Relaxed structures: InP/MgS0.8125Te0.1875 on InP(110)

Each layer is strained to the substrate's lattice, and an alloy is one quasirandom cell.

A superlattice of the two layers (In32Mg32P32S26Te6), relaxed in r2SCAN:
128
Lattice="8.3226 0 0 0 11.77 0 0 0 32.8549" pbc="T T T"
P 2.081 4.415 0.99
P 2.081 10.301 1.039
P 6.242 10.298 0.989
P 6.242 4.424 1.057
In 0.007 5.839 1.145
In 4.155 5.839 1.145
In 0.007 11.734 1.105
In 4.155 11.734 1.105
P 4.166 1.531 3.119
P 8.319 1.531 3.119
In 2.081 3.005 3.109
P 4.164 7.435 3.129
P 8.32 7.435 3.129
In 6.242 8.927 3.132
In 6.242 3.018 3.162
In 2.081 8.912 3.16
In 0.001 0.068 5.215
In 4.161 0.068 5.215
P 2.081 4.47 5.205
P 6.242 4.478 5.243
In 0.001 5.951 5.212
In 4.16 5.951 5.212
P 2.081 10.365 5.246
P 6.242 10.364 5.233
P 0.001 1.534 7.303
P 4.16 1.534 7.303
In 2.081 3.009 7.3
In 6.242 3.004 7.317
P 0.001 7.414 7.303
P 4.16 7.414 7.303
In 2.081 8.887 7.317
In 6.242 8.887 7.31
In 0.001 0.062 9.389
In 4.161 0.062 9.389
P 2.081 4.472 9.391
P 6.242 4.476 9.393
In 0.001 5.945 9.389
In 4.16 5.945 9.389
P 2.081 10.36 9.393
P 6.242 10.359 9.391
P 0.001 1.529 11.476
P 4.16 1.529 11.476
In 2.081 3.007 11.48
In 6.242 3.002 11.467
P 0.001 7.41 11.476
P 4.16 7.41 11.476
In 2.081 8.886 11.467
In 6.242 8.886 11.472
P 6.242 4.481 13.542
P 2.081 10.369 13.54
P 6.242 10.371 13.548
In 0.001 0.08 13.579
In 4.16 0.08 13.579
P 2.081 4.471 13.576
In 0.002 5.96 13.579
In 4.16 5.96 13.579
In 6.242 2.892 15.512
In 2.081 8.787 15.515
In 6.242 8.8 15.536
In 2.081 2.883 15.568
P 4.167 1.452 15.72
P 8.317 1.452 15.72
P 4.163 7.356 15.706
P 8.321 7.356 15.706
S 6.242 4.4 17.607
S 2.081 10.278 17.627
S 2.081 4.396 17.685
Mg 0.005 5.77 17.669
Mg 4.157 5.77 17.669
S 6.242 10.268 17.674
Mg 0.01 11.673 17.721
Mg 4.152 11.673 17.721
Mg 6.242 2.772 19.444
Mg 2.081 8.631 19.443
Mg 6.242 8.582 19.489
S 0.039 1.512 19.612
S 4.122 1.512 19.612
S 0.03 7.262 19.625
S 4.131 7.262 19.625
Mg 2.081 2.939 19.671
Mg -0.001 0.261 21.716
Mg 4.162 0.261 21.716
S 2.081 4.384 21.713
Te 6.242 4.377 21.663
Mg 0.164 5.954 21.716
Mg 3.997 5.954 21.716
Te 2.081 10.263 21.654
Te 6.242 10.265 21.663
S 0.034 1.495 23.832
S 4.127 1.495 23.832
Mg 2.081 2.934 23.754
S 0.025 7.275 23.805
S 4.136 7.275 23.805
Mg 6.242 2.785 23.884
Mg 6.242 8.628 23.859
Mg 2.081 8.663 23.879
S 2.081 4.393 25.729
S 6.242 4.384 25.728
Mg 0.003 5.739 25.735
Mg 4.159 5.739 25.735
S 6.242 10.249 25.725
S 2.081 10.261 25.725
Mg 0.017 11.653 25.738
Mg 4.144 11.653 25.738
S 0.034 1.491 27.649
S 4.127 1.491 27.649
Mg 6.242 2.779 27.569
Mg 6.242 8.619 27.585
Mg 2.081 8.653 27.565
Mg 2.081 2.929 27.701
S 0.025 7.268 27.673
S 4.136 7.268 27.673
S 2.081 4.381 29.733
Mg -0.001 0.246 29.764
Mg 4.162 0.246 29.764
Te 6.242 4.373 29.784
Mg 0.164 5.941 29.762
Mg 3.998 5.941 29.762
Te 2.081 10.259 29.777
Te 6.242 10.262 29.768
Mg 2.081 2.973 31.795
S 0.038 1.524 31.87
S 4.123 1.524 31.87
S 0.029 7.287 31.853
S 4.132 7.287 31.853
Mg 6.242 2.799 32.019
Mg 6.242 8.624 31.966
Mg 2.081 8.671 32.008
